Relaxed structures from a DFT study of interstitial H in amorphous In-Ga oxide (In:Ga = 1:2)

They can include metastable forms and reference structures, such as a clean host or a free molecule. Learned potentials proposed many of the starting structures, and made any amorphous part.

A periodic cell (Ga48HIn24O108, charge +1), relaxed in r2SCAN:
181
Lattice="13.1128 0 0 0 13.1128 0 0 0 13.1128" pbc="T T T"
O 7.706 11.725 0.035
O 12.4 12.554 0.02
Ga 6.143 8.569 0.086
Ga 2.001 6.929 0.245
In 6.999 5.072 0.378
In 11.655 10.625 0.369
O 1.981 11.023 0.351
O 10.715 4.142 0.502
O 11.324 7.192 0.486
O 8.039 3.219 0.59
In 12.797 3.917 0.6
O 3.337 5.727 0.572
Ga 1.052 12.641 0.653
O 3.008 2.733 0.922
In 9.322 7.614 0.977
O 7.692 8.903 1.016
O 5.833 0.712 1.088
In 11.22 0.946 1.096
O 4.664 8.798 1.136
In 3.956 10.958 1.331
O 1.037 7.786 1.511
O 10.138 9.752 1.484
Ga 4.171 1.445 1.588
O 12.931 2.05 1.611
Ga 9.353 3.783 1.788
In 8.378 10.898 1.821
Ga 12.496 7.021 1.881
O 3.373 12.967 2.009
In 3.856 4.368 2.097
O 8.303 5.333 2.117
O 12.855 5.256 2.183
O 5.546 5.826 2.241
O 10.087 2.26 2.446
O 12.615 10.279 2.379
O 10.803 12.51 2.424
O 5.816 11.258 2.492
O 0.634 12.81 2.504
O 8.228 12.899 2.546
Ga 4.741 7.606 2.589
Ga 6.444 13.054 2.696
O 4.7 2.623 2.951
O 10.03 7.601 2.961
O 2.847 10.423 3.046
In 1.321 9.088 3.086
Ga 11.035 9.242 3.121
Ga 0.17 1.494 3.379
O 3.131 7.346 3.389
Ga 6.861 5.351 3.547
O 12.49 8.006 3.514
Ga 12.239 11.812 3.466
O 2.37 4.149 3.575
Ga 0.625 4.665 3.624
In 9.743 0.728 3.847
O 5.903 8.433 3.779
O 8.076 10.154 3.807
In 2.332 12.378 3.757
O 7.108 3.587 4.021
Ga 6.224 10.232 3.992
O 12.775 3.173 4.11
O 1.821 1.325 4.317
O 12.035 0.475 4.446
O 5.991 0.569 4.373
Ga 9.592 6.621 4.441
O 10.811 10.549 4.438
Ga 5.739 2.411 4.577
O 7.776 6.561 4.598
O 10.02 4.827 4.656
Ga 2.646 2.838 4.89
O 0.461 5.835 4.955
O 5.38 5.823 5.005
Ga 9.106 11.007 5.035
O 0.342 11.399 4.968
Ga 11.316 3.553 5.162
Ga 3.062 7.42 5.226
O 1.537 8.55 5.262
O 8.659 12.755 5.274
O 10.039 2.242 5.406
Ga 6.25 7.455 5.403
O 4.322 3.181 5.579
In 12.632 7.528 5.602
O 6.018 11.106 5.594
O 2.855 11.782 5.613
In 8.437 3.494 5.656
O 10.482 7.587 5.76
O 4.544 8.274 5.983
Ga 6.982 0.109 6.143
O 6.84 2.067 6.272
Ga 4.351 4.964 6.269
O 2.76 5.928 6.29
In 12.738 12.82 6.32
Ga 4.446 11.552 6.417
O 1.777 3.434 6.457
In 1.51 10.243 6.463
O 12.242 4.099 6.634
Ga 0.964 5.133 6.606
O 9.144 10.288 6.767
O 7.229 7.914 6.925
Ga 10.557 9.027 6.991
O 7.672 4.689 7.116
O 12.396 9.034 7.06
O 4.984 0.015 7.168
O 13.032 6.41 7.525
O 10.966 12.823 7.489
O 3.543 10.349 7.593
O 0.027 1.22 7.688
Ga 4.684 8.818 7.731
O 7.769 12.57 7.749
In 8.467 6.373 7.929
Ga 7.748 9.441 7.922
Ga 1.191 2.553 7.955
O 4.937 4.737 7.962
O 0.956 11.589 7.968
In 6.389 3.251 8.143
O 9.478 8.172 8.31
Ga 9.491 11.825 8.297
Ga 11.804 4.429 8.363
O 6.027 9.89 8.412
O 10.052 5.059 8.642
O 1.615 8.924 8.567
Ga 4.195 0.628 8.685
Ga 11.538 0.998 8.718
O 4.401 7.326 8.676
Ga 0.123 7.831 8.71
O 2.775 1.941 8.812
O 8.173 2.358 8.761
O 10.918 10.512 8.828
O 0.507 4.014 8.884
O 11.119 2.726 9.041
Ga 2.442 10.693 9.194
O 5.575 1.614 9.358
Ga 9.445 3.434 9.364
O 8.524 10.371 9.391
In 7.457 0.527 9.524
H 3.054 2.611 9.469
Ga 5.393 5.841 9.48
In 12.681 11.249 9.512
O 7.191 6.612 9.639
Ga 10.168 9.075 9.827
O 3.591 12.37 9.805
O 9.489 13.077 9.812
O 11.851 8.249 9.919
O 0.983 6.759 10.139
In 2.902 7.703 10.12
O 12.117 0.036 10.214
O 6.068 4.104 10.183
O 3.604 9.7 10.28
In 5.388 10.598 10.327
O 1.235 10.911 10.648
In 0.828 4.718 10.842
O 6.672 12.133 10.781
O 4.231 6.237 10.893
O 11.708 5.356 11.027
Ga 5.582 2.647 11.218
O 9.24 3.578 11.18
O 2.813 3.853 11.191
Ga 7.771 7.251 11.261
O 9.178 8.523 11.321
Ga 10.623 12.872 11.287
O 6.523 9.295 11.537
In 8.28 10.575 11.514
Ga 3.45 12.924 11.617
O 7.052 1.442 11.678
O 4.129 1.555 11.694
In 12.413 7.3 11.717
O 10.346 11.125 11.812
Ga 10.237 4.927 12.005
O 0.534 3.007 12.097
Ga 4.01 4.949 12.107
O 2.365 8.255 12.152
Ga 1.433 9.846 12.167
Ga 8.616 2.228 12.307
Ga 2.323 2.386 12.336
O 12.807 9.3 12.394
O 1.952 0.5 12.453
O 10.026 1.05 12.494
O 8.855 6.101 12.457
O 4.665 11.832 12.524
O 6.438 6.856 12.554
Ga 6.353 12.869 12.61
O 0.642 5.826 12.72
O 5.37 3.909 12.795

A periodic cell (Ga48HIn24O108, charge +1), relaxed in HSE06:
181
Lattice="13.1128 0 0 0 13.1128 0 0 0 13.1128" pbc="T T T"
O 7.684 11.688 0.027
O 12.396 12.542 0.04
Ga 6.161 8.571 0.094
Ga 2.009 6.933 0.238
O 1.99 11.036 0.336
In 6.993 5.075 0.377
In 11.658 10.617 0.367
O 10.704 4.159 0.52
O 11.338 7.213 0.49
O 8.03 3.228 0.563
In 12.771 3.914 0.606
O 3.329 5.715 0.565
Ga 1.044 12.636 0.649
O 3.036 2.735 0.919
In 9.344 7.621 0.976
O 7.716 8.892 1.012
O 5.846 0.709 1.09
In 11.21 0.936 1.095
O 4.693 8.813 1.149
In 3.956 10.975 1.336
O 1.057 7.788 1.513
O 10.149 9.762 1.492
Ga 4.194 1.453 1.594
O 12.893 2.056 1.622
Ga 9.329 3.77 1.777
In 8.379 10.883 1.811
Ga 12.517 7.027 1.873
O 3.406 12.98 2.035
In 3.848 4.372 2.097
O 8.275 5.309 2.114
O 12.882 5.262 2.163
O 5.527 5.834 2.253
O 10.05 2.241 2.426
O 12.621 10.288 2.382
O 10.817 12.529 2.442
O 5.806 11.263 2.505
O 0.646 12.822 2.503
O 8.235 12.868 2.54
Ga 4.753 7.621 2.601
Ga 6.456 13.046 2.69
O 4.715 2.643 2.942
O 10.044 7.596 2.95
O 2.817 10.447 3.02
In 1.327 9.092 3.078
Ga 11.048 9.242 3.118
Ga 0.162 1.502 3.381
O 3.142 7.381 3.398
Ga 6.852 5.356 3.547
O 12.505 8.013 3.505
Ga 12.249 11.819 3.465
O 2.364 4.148 3.568
Ga 0.622 4.67 3.618
In 2.337 12.399 3.747
In 9.742 0.726 3.836
O 5.901 8.45 3.801
O 8.075 10.17 3.805
O 7.098 3.6 4.042
Ga 6.23 10.246 3.999
O 12.765 3.188 4.105
O 1.815 1.341 4.314
O 12.04 0.486 4.45
O 6.026 0.586 4.363
Ga 9.595 6.618 4.426
O 10.813 10.546 4.429
Ga 5.736 2.416 4.575
O 7.781 6.571 4.578
O 10.011 4.827 4.654
Ga 2.631 2.851 4.897
O 0.451 5.842 4.941
O 5.401 5.828 5.009
Ga 9.118 11.004 5.032
O 0.329 11.423 4.988
Ga 11.308 3.564 5.157
Ga 3.067 7.439 5.229
O 1.546 8.577 5.263
O 8.678 12.753 5.263
O 10.03 2.253 5.383
Ga 6.263 7.456 5.409
O 4.312 3.188 5.566
In 8.432 3.494 5.648
In 12.657 7.55 5.601
O 6.014 11.134 5.59
O 2.868 11.77 5.581
O 10.509 7.58 5.724
O 4.553 8.261 5.999
Ga 7.006 0.116 6.128
O 6.84 2.067 6.277
Ga 4.36 4.97 6.255
O 2.77 5.923 6.256
In 12.713 12.835 6.315
In 1.52 10.277 6.446
Ga 4.444 11.568 6.417
O 1.76 3.444 6.467
O 12.227 4.121 6.631
Ga 0.968 5.149 6.585
O 9.156 10.271 6.761
O 7.253 7.895 6.928
Ga 10.545 8.989 6.96
O 7.721 4.659 7.145
O 12.373 9.037 7.063
O 4.948 0.026 7.178
O 13.096 6.447 7.49
O 10.973 12.799 7.508
O 3.539 10.356 7.581
O 0.023 1.217 7.689
Ga 4.662 8.818 7.74
O 7.776 12.572 7.737
O 4.975 4.751 7.934
Ga 7.748 9.43 7.911
Ga 1.179 2.559 7.963
In 8.464 6.355 7.96
O 0.964 11.581 7.971
In 6.389 3.241 8.144
O 9.492 8.15 8.299
Ga 9.489 11.805 8.318
Ga 11.779 4.365 8.363
O 6.025 9.868 8.404
O 1.623 8.924 8.584
Ga 4.174 0.63 8.698
Ga 11.542 0.976 8.724
O 10.057 5.042 8.674
O 4.393 7.327 8.686
Ga 0.143 7.824 8.715
O 2.761 1.953 8.816
O 8.146 2.347 8.802
O 0.46 3.986 8.915
O 10.918 10.521 8.899
O 11.079 2.69 9.019
Ga 2.441 10.685 9.193
O 5.57 1.601 9.353
Ga 9.425 3.424 9.376
O 8.512 10.359 9.371
In 7.437 0.505 9.512
H 3.02 2.6 9.499
Ga 5.386 5.833 9.476
In 12.694 11.259 9.503
O 7.191 6.597 9.653
Ga 10.189 9.042 9.812
O 3.565 12.379 9.815
O 9.461 13.05 9.825
O 11.861 8.213 9.919
O 1.001 6.745 10.136
In 2.905 7.701 10.128
O 12.098 0.024 10.222
O 6.042 4.089 10.162
O 3.624 9.697 10.26
In 5.409 10.569 10.316
O 1.23 10.896 10.641
O 6.659 12.117 10.773
In 0.817 4.721 10.854
O 4.228 6.229 10.888
O 11.709 5.355 11.069
Ga 5.58 2.637 11.21
O 9.247 3.571 11.189
O 2.795 3.857 11.196
Ga 7.77 7.256 11.267
O 9.177 8.525 11.295
Ga 10.601 12.864 11.29
O 6.537 9.288 11.541
In 8.289 10.569 11.496
Ga 3.447 12.931 11.621
O 7.043 1.426 11.678
O 4.115 1.565 11.675
In 12.42 7.295 11.721
O 10.322 11.139 11.854
Ga 10.227 4.927 12.018
O 0.539 3.027 12.125
Ga 4.004 4.942 12.101
O 2.368 8.265 12.148
Ga 1.43 9.849 12.168
Ga 8.605 2.218 12.299
Ga 2.323 2.393 12.348
O 12.809 9.3 12.397
O 1.957 0.509 12.472
O 10.023 1.049 12.496
O 8.862 6.116 12.467
O 4.658 11.852 12.54
O 6.449 6.859 12.563
Ga 6.351 12.854 12.611
O 0.644 5.848 12.714
O 5.381 3.92 12.771

A periodic cell (Ga48HIn24O108, charge -1), relaxed in r2SCAN:
181
Lattice="13.1128 0 0 0 13.1128 0 0 0 13.1128" pbc="T T T"
Ga 6.188 8.58 0.082
In 11.662 10.705 0.345
Ga 2.045 6.996 0.377
O 1.964 11.076 0.393
In 7.001 5.036 0.499
In 12.935 4.027 0.694
O 10.846 4.255 0.652
O 3.392 5.801 0.736
O 11.381 7.215 0.676
Ga 1.09 12.726 0.653
O 8.159 3.283 0.803
O 3.013 2.851 0.943
O 7.742 8.944 0.976
O 5.779 0.714 1.061
In 11.321 1.03 1.068
In 9.292 7.543 1.071
O 4.714 8.738 1.159
In 3.94 11.02 1.3
O 10.17 9.755 1.416
Ga 4.164 1.547 1.613
O 1.112 7.88 1.641
O 13.025 2.132 1.674
In 8.445 10.931 1.723
Ga 9.551 3.965 2.039
Ga 12.632 6.988 1.99
O 8.311 5.505 2.124
O 3.384 13.046 2.065
O 5.62 5.689 2.284
O 12.581 10.324 2.342
O 10.786 12.514 2.298
O 10.167 2.241 2.386
In 3.733 4.47 2.401
O 0.1 5.281 2.352
O 5.778 11.224 2.436
O 8.15 12.916 2.424
Ga 4.817 7.466 2.536
O 0.65 12.857 2.49
Ga 6.367 13.025 2.668
O 4.805 2.712 2.929
O 9.902 7.754 3.044
O 2.889 10.431 3.01
In 1.2 9.325 3.123
Ga 11 9.274 3.08
Ga 0.194 1.49 3.43
O 3.296 6.954 3.398
Ga 12.184 11.855 3.439
O 12.456 8.034 3.544
Ga 6.936 5.263 3.64
In 9.622 0.687 3.683
O 10.277 4.797 3.748
O 5.98 8.286 3.741
O 8.092 10.164 3.676
In 2.334 12.379 3.806
O 2.365 3.959 3.894
Ga 0.663 4.574 3.934
Ga 6.25 10.104 3.85
O 7.239 3.531 4.183
O 5.941 0.542 4.342
O 12.751 3.084 4.294
Ga 9.683 6.495 4.335
O 10.761 10.627 4.341
O 11.982 0.446 4.394
O 1.76 1.248 4.505
Ga 5.775 2.397 4.572
O 7.9 6.417 4.731
O 0.392 11.412 4.823
Ga 11.103 3.544 4.893
O 5.479 5.75 5.037
Ga 9.051 10.991 4.985
O 9.89 2.171 5.151
Ga 3.111 7.41 5.171
O 1.619 8.568 5.166
O 8.549 12.72 5.179
O 0.151 5.546 5.35
Ga 2.623 2.631 5.366
Ga 6.325 7.39 5.414
O 6.032 10.791 5.515
O 4.385 3.158 5.645
In 12.724 7.535 5.595
O 2.897 11.585 5.584
O 10.545 7.317 5.757
In 8.45 3.268 6.016
O 4.595 8.188 5.995
Ga 6.951 0.016 6.176
O 6.784 1.949 6.344
Ga 4.384 4.949 6.272
O 2.809 5.926 6.25
Ga 4.485 11.284 6.34
In 12.74 12.918 6.269
O 10.709 4.298 6.518
In 1.335 10.264 6.475
O 1.702 3.508 6.729
O 12.255 9.285 6.659
O 9.096 10.164 6.653
Ga 10.491 8.896 6.783
Ga 1.115 5.26 6.984
O 7.209 7.854 6.984
O 5.249 12.762 7.105
O 7.555 4.653 7.178
O 2.869 1.294 7.37
O 0.451 6.94 7.437
O 12.946 1.488 7.519
O 10.933 12.828 7.479
O 3.476 10.207 7.62
O 0.799 11.868 7.739
O 7.875 12.51 7.735
Ga 4.675 8.713 7.754
Ga 7.726 9.451 7.86
O 4.871 4.759 8.011
In 8.465 6.313 7.96
Ga 1.441 2.217 8.087
In 6.246 3.192 8.153
Ga 11.438 4.316 8.187
O 9.559 8.108 8.235
Ga 4.188 0.541 8.322
O 5.993 9.844 8.396
Ga 9.559 11.81 8.361
O 0.102 4.55 8.591
Ga 11.54 1.026 8.672
O 8.132 2.363 8.726
O 1.166 9.445 8.661
O 4.351 7.284 8.783
O 9.88 5.087 8.993
Ga 0.251 7.867 8.952
O 10.961 10.523 8.951
O 10.982 2.705 9.106
O 5.494 1.501 9.224
O 8.528 10.323 9.327
Ga 2.53 10.727 9.254
In 12.801 11.263 9.402
In 7.426 0.507 9.456
Ga 5.433 5.785 9.543
H 1.552 2.437 9.618
Ga 9.31 3.404 9.561
O 7.193 6.591 9.683
O 3.61 12.387 9.688
Ga 10.211 9.004 9.752
O 9.431 13.046 9.864
O 11.849 8.107 9.985
O 12.106 0.04 10.159
O 6.107 4.036 10.156
O 1.175 6.821 10.219
O 3.617 9.674 10.324
In 5.402 10.62 10.296
In 3.103 7.649 10.422
In 0.696 4.717 10.727
O 1.341 11.132 10.706
O 6.665 12.153 10.742
O 4.437 6.222 11.076
O 11.759 5.381 11.199
Ga 5.579 2.671 11.261
O 2.72 4.059 11.329
Ga 7.869 7.17 11.293
O 9.193 8.52 11.254
Ga 10.632 12.902 11.274
O 9.216 3.529 11.369
O 6.493 9.335 11.539
In 8.301 10.561 11.462
Ga 3.426 13.018 11.492
O 4.07 1.657 11.618
O 7.037 1.469 11.729
In 12.373 7.324 11.888
O 10.314 11.186 11.869
O 0.481 3.071 12.107
Ga 10.285 4.869 12.116
Ga 1.454 9.942 12.158
Ga 2.302 2.487 12.333
Ga 3.999 4.956 12.289
O 2.422 8.354 12.3
O 12.835 9.364 12.36
O 4.606 11.9 12.449
O 1.982 0.584 12.454
O 10.033 1.052 12.526
Ga 8.581 2.199 12.532
O 8.968 6.115 12.491
O 6.567 6.854 12.629
Ga 6.323 12.879 12.577
O 5.424 3.896 12.784
O 0.688 5.926 12.8
O 7.657 11.712 13.086
O 12.455 12.621 13.099

A periodic cell (Ga48HIn24O108, charge -1), relaxed in HSE06:
181
Lattice="13.1128 0 0 0 13.1128 0 0 0 13.1128" pbc="T T T"
O 12.448 12.605 0.009
Ga 6.204 8.581 0.099
Ga 2.027 6.978 0.357
In 11.675 10.689 0.357
O 1.977 11.078 0.366
In 6.99 5.046 0.493
O 10.827 4.269 0.65
In 12.901 4.019 0.668
O 3.361 5.771 0.715
O 11.369 7.225 0.652
Ga 1.088 12.713 0.651
O 8.152 3.305 0.775
O 3.023 2.811 0.928
O 7.762 8.929 0.984
O 5.785 0.692 1.082
In 11.309 1.015 1.082
In 9.299 7.54 1.069
O 4.736 8.746 1.172
In 3.932 11.024 1.319
O 10.184 9.771 1.435
Ga 4.163 1.507 1.613
O 1.094 7.865 1.614
O 12.987 2.139 1.668
In 8.45 10.914 1.727
Ga 9.531 3.962 2.029
Ga 12.609 6.994 1.969
O 8.275 5.499 2.121
O 3.376 13.026 2.078
In 3.744 4.411 2.32
O 0.058 5.282 2.308
O 5.574 5.698 2.296
O 10.794 12.53 2.331
O 10.125 2.229 2.366
O 12.599 10.322 2.368
O 8.153 12.885 2.438
O 5.757 11.223 2.465
O 0.646 12.867 2.486
Ga 4.803 7.489 2.566
Ga 6.375 13.008 2.688
O 4.781 2.683 2.925
O 9.927 7.741 3.025
O 2.84 10.448 2.996
In 1.221 9.269 3.115
Ga 11.014 9.277 3.088
Ga 0.184 1.499 3.422
O 3.255 7.101 3.415
O 12.467 8.024 3.535
Ga 12.193 11.861 3.451
Ga 6.906 5.281 3.634
In 9.613 0.687 3.682
O 10.25 4.788 3.738
O 8.088 10.175 3.679
O 2.354 4.023 3.823
O 5.988 8.288 3.76
In 2.307 12.381 3.813
Ga 0.64 4.605 3.887
Ga 6.252 10.104 3.866
O 7.194 3.546 4.177
O 12.747 3.109 4.267
Ga 9.672 6.492 4.318
O 10.757 10.625 4.345
O 11.99 0.467 4.406
O 5.966 0.554 4.353
O 1.783 1.29 4.444
Ga 5.751 2.396 4.571
O 7.893 6.414 4.72
Ga 11.097 3.544 4.879
O 0.378 11.458 4.856
O 5.474 5.767 5.046
Ga 9.05 10.994 4.987
O 9.86 2.195 5.126
Ga 3.105 7.437 5.203
O 1.603 8.59 5.19
O 8.553 12.722 5.187
Ga 2.597 2.715 5.26
O 0.189 5.577 5.313
Ga 6.328 7.393 5.429
O 6.018 10.783 5.523
O 4.357 3.178 5.609
In 12.718 7.543 5.593
O 2.897 11.581 5.574
O 10.546 7.316 5.726
In 8.418 3.294 5.962
O 4.6 8.187 6.021
Ga 6.967 0.043 6.201
Ga 4.388 4.954 6.276
O 2.815 5.934 6.263
Ga 4.484 11.311 6.339
In 12.709 12.918 6.284
O 6.781 1.973 6.356
O 10.746 4.301 6.499
In 1.331 10.283 6.474
O 9.089 10.143 6.64
O 1.703 3.502 6.688
O 12.234 9.276 6.659
Ga 10.477 8.877 6.761
Ga 1.111 5.257 6.962
O 7.234 7.843 6.988
O 5.264 12.77 7.118
O 7.599 4.635 7.203
O 2.89 1.268 7.447
O 0.403 6.913 7.428
O 12.97 1.472 7.526
O 10.934 12.841 7.516
O 3.511 10.238 7.632
O 0.766 11.855 7.738
Ga 4.678 8.726 7.769
O 7.895 12.534 7.751
Ga 7.739 9.446 7.858
O 4.916 4.755 7.997
In 8.467 6.309 7.985
Ga 1.468 2.219 8.068
In 6.273 3.186 8.182
Ga 11.45 4.316 8.169
O 9.577 8.098 8.232
Ga 4.21 0.521 8.369
O 6.016 9.819 8.421
Ga 9.566 11.821 8.397
O 0.109 4.547 8.579
O 1.222 9.412 8.611
Ga 11.577 1.037 8.688
O 8.123 2.353 8.793
O 4.361 7.286 8.786
Ga 0.273 7.863 8.935
O 9.893 5.08 8.977
O 10.969 10.538 8.99
O 10.992 2.707 9.088
O 5.518 1.49 9.246
O 8.539 10.325 9.317
Ga 2.547 10.698 9.261
In 12.801 11.282 9.405
In 7.428 0.494 9.482
Ga 5.435 5.782 9.54
H 1.527 2.503 9.6
Ga 9.331 3.403 9.557
O 7.2 6.576 9.696
Ga 10.236 8.995 9.741
O 3.622 12.361 9.725
O 9.411 13.015 9.912
O 11.883 8.119 9.984
O 12.099 0.041 10.177
O 6.077 4.028 10.167
O 1.2 6.807 10.187
O 3.642 9.654 10.326
In 5.425 10.591 10.306
In 3.108 7.639 10.414
In 0.695 4.715 10.711
O 1.325 11.07 10.682
O 6.659 12.138 10.757
O 4.435 6.217 11.066
O 11.755 5.383 11.2
O 9.198 8.527 11.229
Ga 5.582 2.656 11.274
O 2.712 4.051 11.323
Ga 7.864 7.192 11.296
Ga 10.633 12.897 11.298
O 9.234 3.529 11.363
In 8.323 10.566 11.452
Ga 3.445 13.009 11.515
O 4.068 1.652 11.617
O 6.524 9.327 11.552
O 7.036 1.459 11.759
In 12.368 7.32 11.877
O 10.316 11.189 11.904
O 0.486 3.083 12.102
Ga 10.275 4.883 12.114
Ga 1.449 9.922 12.163
Ga 2.299 2.477 12.319
Ga 3.995 4.948 12.265
O 2.416 8.336 12.287
O 12.836 9.349 12.383
O 1.983 0.573 12.453
O 10.04 1.059 12.537
Ga 8.589 2.206 12.524
O 8.967 6.135 12.489
O 4.615 11.905 12.486
O 6.569 6.858 12.632
Ga 6.335 12.857 12.598
O 5.418 3.906 12.79
O 0.672 5.926 12.77
O 7.662 11.682 13.092

A periodic cell (Ga48In24O108), relaxed in r2SCAN:
180
Lattice="13.1128 0 0 0 13.1128 0 0 0 13.1128" pbc="T T T"
O 7.704 11.763 0.028
O 12.451 12.585 0.021
Ga 6.159 8.607 0.071
Ga 2.021 6.953 0.225
In 11.707 10.664 0.338
O 1.974 11.03 0.342
In 7.048 5.079 0.436
In 12.839 3.922 0.547
O 11.358 7.228 0.47
O 10.764 4.229 0.61
O 3.385 5.804 0.604
O 8.15 3.281 0.734
Ga 1.11 12.69 0.658
O 2.984 2.762 0.905
In 9.35 7.716 0.889
O 7.723 9.005 0.95
O 5.8 0.708 1.084
In 11.246 0.953 1.094
O 4.688 8.808 1.141
In 3.948 10.97 1.301
O 10.18 9.794 1.425
Ga 4.138 1.456 1.545
O 1.049 7.851 1.461
O 12.972 2.055 1.577
Ga 12.544 7.018 1.839
In 8.463 10.984 1.789
O 3.278 12.992 1.928
Ga 9.484 3.921 2.022
In 3.868 4.367 2.08
O 13.029 5.279 2.103
O 8.252 5.406 2.176
O 5.537 5.81 2.283
O 12.632 10.282 2.378
O 10.776 12.48 2.39
O 10.149 2.246 2.454
O 5.765 11.282 2.496
O 0.613 12.817 2.505
O 8.201 12.962 2.524
Ga 4.756 7.593 2.581
Ga 6.415 13.063 2.689
O 4.709 2.608 2.921
O 9.945 7.711 2.903
O 2.85 10.444 3.026
In 1.335 9.096 3.08
Ga 11.044 9.257 3.074
Ga 0.17 1.495 3.358
O 3.138 7.39 3.387
O 12.466 7.981 3.473
Ga 12.226 11.818 3.458
O 2.409 4.137 3.576
Ga 0.67 4.662 3.599
Ga 6.855 5.316 3.6
In 2.321 12.384 3.744
In 9.725 0.731 3.819
O 5.954 8.415 3.764
O 8.087 10.219 3.753
O 10.197 4.795 3.948
Ga 6.24 10.23 3.95
O 12.807 3.177 4.081
O 7.104 3.548 4.104
O 1.817 1.319 4.312
Ga 9.595 6.549 4.252
O 5.943 0.547 4.371
O 11.999 0.484 4.417
O 10.804 10.542 4.415
Ga 5.691 2.381 4.567
O 7.822 6.475 4.68
Ga 2.611 2.841 4.913
O 0.534 5.851 4.91
Ga 11.264 3.626 4.973
O 5.393 5.822 5.007
Ga 9.108 11.028 5.024
O 0.335 11.427 4.958
Ga 3.056 7.436 5.225
O 1.53 8.573 5.246
O 8.634 12.772 5.264
O 10.022 2.313 5.359
Ga 6.269 7.448 5.399
O 4.3 3.178 5.584
In 12.633 7.504 5.56
O 6.031 11.091 5.573
O 2.859 11.78 5.593
O 10.461 7.396 5.691
In 8.329 3.287 5.815
O 4.555 8.283 5.966
Ga 6.905 0.017 6.172
O 6.747 1.986 6.333
Ga 4.357 4.965 6.263
O 2.782 5.934 6.281
In 12.738 12.857 6.312
O 1.678 3.44 6.42
Ga 4.442 11.524 6.396
O 12.021 4.316 6.484
In 1.475 10.261 6.465
Ga 0.973 5.151 6.594
O 9.131 10.228 6.719
Ga 10.47 8.89 6.846
O 7.208 7.9 6.941
O 12.287 9.035 6.982
O 7.633 4.657 7.119
O 5.053 13.049 7.185
O 0.018 6.495 7.44
O 10.946 12.796 7.47
O 13.012 1.341 7.594
O 3.524 10.337 7.564
Ga 4.678 8.816 7.724
O 7.797 12.53 7.752
In 8.458 6.343 7.909
Ga 7.732 9.444 7.909
O 0.931 11.662 7.929
Ga 1.277 2.481 7.974
O 4.945 4.768 7.957
In 6.311 3.231 8.197
Ga 11.725 4.295 8.261
O 9.475 8.146 8.272
Ga 9.512 11.803 8.327
O 6.014 9.9 8.396
O 1.541 9.014 8.531
Ga 4.131 0.675 8.615
O 4.373 7.314 8.644
Ga 11.501 0.988 8.69
O 2.723 1.759 8.686
O 8.155 2.386 8.745
O 10.022 5.043 8.673
Ga 0.113 7.847 8.68
O 0.44 4.007 8.782
O 10.934 10.557 8.944
O 11.037 2.7 9.037
Ga 2.472 10.722 9.179
O 5.57 1.577 9.374
Ga 9.396 3.452 9.448
O 8.527 10.347 9.373
In 7.453 0.533 9.5
Ga 5.393 5.859 9.479
In 12.716 11.303 9.518
O 7.197 6.609 9.637
Ga 10.178 9.057 9.785
O 3.678 12.332 9.791
O 9.485 13.102 9.802
O 11.824 8.172 9.878
O 1.003 6.767 10.08
In 2.909 7.699 10.115
O 12.106 0.079 10.209
O 6.055 4.115 10.194
O 3.622 9.675 10.222
In 5.375 10.653 10.309
O 1.286 10.977 10.636
In 0.828 4.711 10.761
O 6.708 12.149 10.78
O 4.292 6.304 10.919
O 11.713 5.335 11.091
Ga 5.57 2.659 11.224
O 9.226 3.589 11.261
O 2.813 3.968 11.273
Ga 7.78 7.242 11.261
O 9.186 8.527 11.303
Ga 10.606 12.911 11.282
O 6.508 9.323 11.511
In 8.281 10.582 11.514
Ga 3.457 12.955 11.567
O 7.06 1.483 11.725
O 4.149 1.577 11.746
In 12.43 7.293 11.691
O 10.32 11.187 11.859
O 0.533 3.005 12.026
Ga 10.252 4.928 12.086
Ga 4.053 5.015 12.138
O 2.373 8.285 12.127
Ga 1.443 9.874 12.138
Ga 2.345 2.426 12.28
O 12.805 9.339 12.298
O 1.961 0.527 12.408
Ga 8.605 2.257 12.438
O 10.033 1.08 12.51
O 8.879 6.128 12.478
O 4.663 11.848 12.495
O 6.478 6.878 12.589
Ga 6.352 12.897 12.597
O 0.686 5.856 12.66
O 5.402 3.948 12.822
